Relaxed structures from a DFT study of SiH3OC(CH3)(CHC(CH3)(O)) adsorbed on Ru/Si-terminated CsCl-type RuSi(110)

They can include metastable forms and reference structures, such as a clean host or a free molecule. Learned potentials proposed many of the starting structures, and made any amorphous part.

A slab (C5H10O2Ru32Si33), relaxed in rev-vdW-DF2 with the first 32 atoms held:
82
Lattice="10.1525 0 0 -3.3842 9.5719 0 0 0 22.5" pbc="T T F"
Ru 0.846 1.196 6
Si 3.384 1.196 6
Ru 5.922 1.196 6
Si 8.46 1.196 6
Si 0 3.59 6
Ru 2.538 3.59 6
Si 5.076 3.59 6
Ru 7.614 3.59 6
Ru -0.846 5.982 6
Si 1.692 5.982 6
Ru 4.23 5.982 6
Si 6.768 5.982 6
Si -1.692 8.375 6
Ru 0.846 8.375 6
Si 3.384 8.375 6
Ru 5.922 8.375 6
Si 0 0 8.072
Ru 2.538 0 8.072
Si 5.076 0 8.072
Ru 7.614 0 8.072
Ru -0.846 2.393 8.072
Si 1.692 2.393 8.072
Ru 4.23 2.393 8.072
Si 6.768 2.393 8.072
Si -1.692 4.786 8.072
Ru 0.846 4.786 8.072
Si 3.384 4.786 8.072
Ru 5.922 4.786 8.072
Ru -2.538 7.179 8.072
Si 0 7.179 8.072
Ru 2.538 7.179 8.072
Si 5.076 7.179 8.072
Ru 0.909 1.194 10.09
Ru 5.909 1.199 10.068
Ru 7.617 3.587 10.086
Ru -0.847 5.963 10.132
Ru 4.184 6.011 10.139
Ru 5.937 8.347 10.078
Ru 0.864 8.359 10.141
Si 3.412 8.409 10.136
Si 3.395 1.218 10.2
Si 8.487 1.188 10.179
Si -0.022 3.552 10.166
Ru 2.482 3.637 10.155
Si 5.085 3.591 10.168
Si 1.691 5.976 10.16
Si 6.755 5.969 10.173
Si -1.721 8.416 10.25
Ru 7.586 0.025 12.09
Ru -0.835 2.365 12.122
Ru 4.263 2.424 12.12
Ru 5.94 4.784 12.118
Si -0.057 7.165 12.085
Si 5.082 0.034 12.194
Si 1.688 2.348 12.246
Si 3.438 4.755 12.243
Si 5.099 7.195 12.217
Si 6.777 2.404 12.321
Ru 0.815 4.813 12.321
Si 8.43 4.79 12.264
Ru 2.555 7.179 12.3
Ru -2.533 7.275 12.252
Ru -0.8 9.544 12.265
Si 9.981 0.009 12.755
H 2.862 7.437 13.92
H 0.55 4.659 13.982
Si 1.542 6.167 14.193
C -2.454 8.127 14.344
O 6.646 9.114 14.386
C -1.192 8.934 14.511
H 2 0.385 14.854
O 0.308 7.138 14.898
C 0.064 8.456 14.89
H 2.104 9.136 15.137
H 6.443 6.613 15.233
H 4.244 0.824 15.394
H 2.253 5.613 15.378
H -1.963 6.277 15.377
C 7.429 7.066 15.397
C 1.094 9.333 15.529
H 7.436 7.543 16.396
H 1.118 9.101 16.608

A slab (C5H10O2Ru32Si33), relaxed in rev-vdW-DF2 with the first 32 atoms held:
82
Lattice="10.1525 0 0 -3.3842 9.5719 0 0 0 22.5" pbc="T T F"
Ru 0.846 1.196 6
Si 3.384 1.196 6
Ru 5.922 1.196 6
Si 8.46 1.196 6
Si 0 3.59 6
Ru 2.538 3.59 6
Si 5.076 3.59 6
Ru 7.614 3.59 6
Ru -0.846 5.982 6
Si 1.692 5.982 6
Ru 4.23 5.982 6
Si 6.768 5.982 6
Si -1.692 8.375 6
Ru 0.846 8.375 6
Si 3.384 8.375 6
Ru 5.922 8.375 6
Si 0 0 8.072
Ru 2.538 0 8.072
Si 5.076 0 8.072
Ru 7.614 0 8.072
Ru -0.846 2.393 8.072
Si 1.692 2.393 8.072
Ru 4.23 2.393 8.072
Si 6.768 2.393 8.072
Si -1.692 4.786 8.072
Ru 0.846 4.786 8.072
Si 3.384 4.786 8.072
Ru 5.922 4.786 8.072
Ru -2.538 7.179 8.072
Si 0 7.179 8.072
Ru 2.538 7.179 8.072
Si 5.076 7.179 8.072
Ru 0.823 1.229 10.132
Si 0.032 3.64 10.143
Ru 2.547 3.584 10.082
Ru 7.648 3.557 10.123
Ru -0.883 5.991 10.08
Ru 4.227 5.992 10.087
Ru 0.826 8.432 10.093
Ru 5.92 8.362 10.132
Si 3.386 1.201 10.194
Ru 5.997 1.151 10.171
Si 8.458 1.204 10.159
Si 5.066 3.576 10.167
Si 1.683 6.018 10.183
Si 6.755 5.954 10.188
Si -1.643 8.341 10.246
Si 3.367 8.351 10.168
Si -3.361 9.521 12.035
Ru 4.22 2.371 12.125
Ru 5.865 4.745 12.114
Ru 0.878 4.822 12.097
Ru 2.531 7.224 12.133
Si 1.702 2.419 12.249
Si 8.451 4.804 12.166
Si 5.077 7.124 12.237
Si 6.721 2.395 12.273
Ru -0.847 2.477 12.265
Si 3.375 4.784 12.312
Ru -2.502 7.127 12.257
Ru -0.974 9.558 12.285
Si 1.639 9.553 12.276
Ru 4.366 9.561 12.36
Si 0.092 7.199 12.728
H -0.663 2.849 13.869
H 4.274 9.306 14.013
Si 8.992 1.071 14.181
O -0.194 6.901 14.435
C -2.395 7.882 14.429
C -1.966 9.326 14.412
C -1.534 6.789 14.625
O 0.275 0.504 14.82
H 6.751 7.732 14.837
H -1.45 4.674 15.052
H 0.069 9.168 15.203
H 2.724 1.22 15.315
C 2.524 0.143 15.39
H 8.302 1.51 15.424
H 7.113 5.442 15.393
C -1.951 5.584 15.411
H -1.206 9.494 16.418
H -1.628 5.742 16.455

A slab (C5H10O2Ru32Si33), relaxed in rev-vdW-DF2 with the first 32 atoms held:
82
Lattice="10.1525 0 0 -3.3842 9.5719 0 0 0 22.5" pbc="T T F"
Ru 0.846 1.196 6
Si 3.384 1.196 6
Ru 5.922 1.196 6
Si 8.46 1.196 6
Si 0 3.59 6
Ru 2.538 3.59 6
Si 5.076 3.59 6
Ru 7.614 3.59 6
Ru -0.846 5.982 6
Si 1.692 5.982 6
Ru 4.23 5.982 6
Si 6.768 5.982 6
Si -1.692 8.375 6
Ru 0.846 8.375 6
Si 3.384 8.375 6
Ru 5.922 8.375 6
Si 0 0 8.072
Ru 2.538 0 8.072
Si 5.076 0 8.072
Ru 7.614 0 8.072
Ru -0.846 2.393 8.072
Si 1.692 2.393 8.072
Ru 4.23 2.393 8.072
Si 6.768 2.393 8.072
Si -1.692 4.786 8.072
Ru 0.846 4.786 8.072
Si 3.384 4.786 8.072
Ru 5.922 4.786 8.072
Ru -2.538 7.179 8.072
Si 0 7.179 8.072
Ru 2.538 7.179 8.072
Si 5.076 7.179 8.072
Ru 0.809 1.221 10.1
Ru 2.586 3.557 10.129
Ru 7.605 3.603 10.14
Ru -0.853 5.974 10.069
Ru 0.854 8.381 10.072
Ru 5.861 8.405 10.136
Si 3.354 1.163 10.151
Ru 5.907 1.201 10.151
Si 8.466 1.195 10.214
Si 0.014 3.605 10.194
Si 5.074 3.589 10.167
Ru 4.3 5.936 10.162
Si 1.686 5.994 10.161
Si 6.789 6.003 10.169
Si -1.685 8.359 10.156
Si 3.377 8.369 10.212
Si 6.824 2.375 12.088
Ru 0.863 4.84 12.109
Ru -2.537 7.184 12.105
Ru 2.515 7.169 12.119
Ru -0.874 9.542 12.09
Ru -0.808 2.406 12.196
Si 1.7 2.413 12.213
Si -1.631 4.848 12.225
Si -3.356 9.532 12.191
Si 1.646 9.521 12.188
Ru 7.609 0.045 12.3
Ru 4.206 2.376 12.295
Si 3.346 4.823 12.271
Si 5.068 7.16 12.265
Ru 5.965 4.71 12.354
Si -0.003 7.185 12.437
H 3.843 2.207 13.922
H 6.258 4.829 14.017
Si 5.239 3.34 14.213
O 9.168 2.365 14.435
C 7.828 0.38 14.682
C 9.067 1.156 14.773
C 6.561 0.951 14.913
O 6.396 2.27 14.937
H 4.473 0.385 14.998
H 4.524 8.908 14.996
H 1.026 0.933 15.115
H 2.235 8.616 15.291
H 6.867 8.973 15.291
C 5.44 0.115 15.448
H 4.559 3.901 15.413
C 0.081 0.488 15.455
H 5.364 0.318 16.531
H -0.023 0.671 16.54
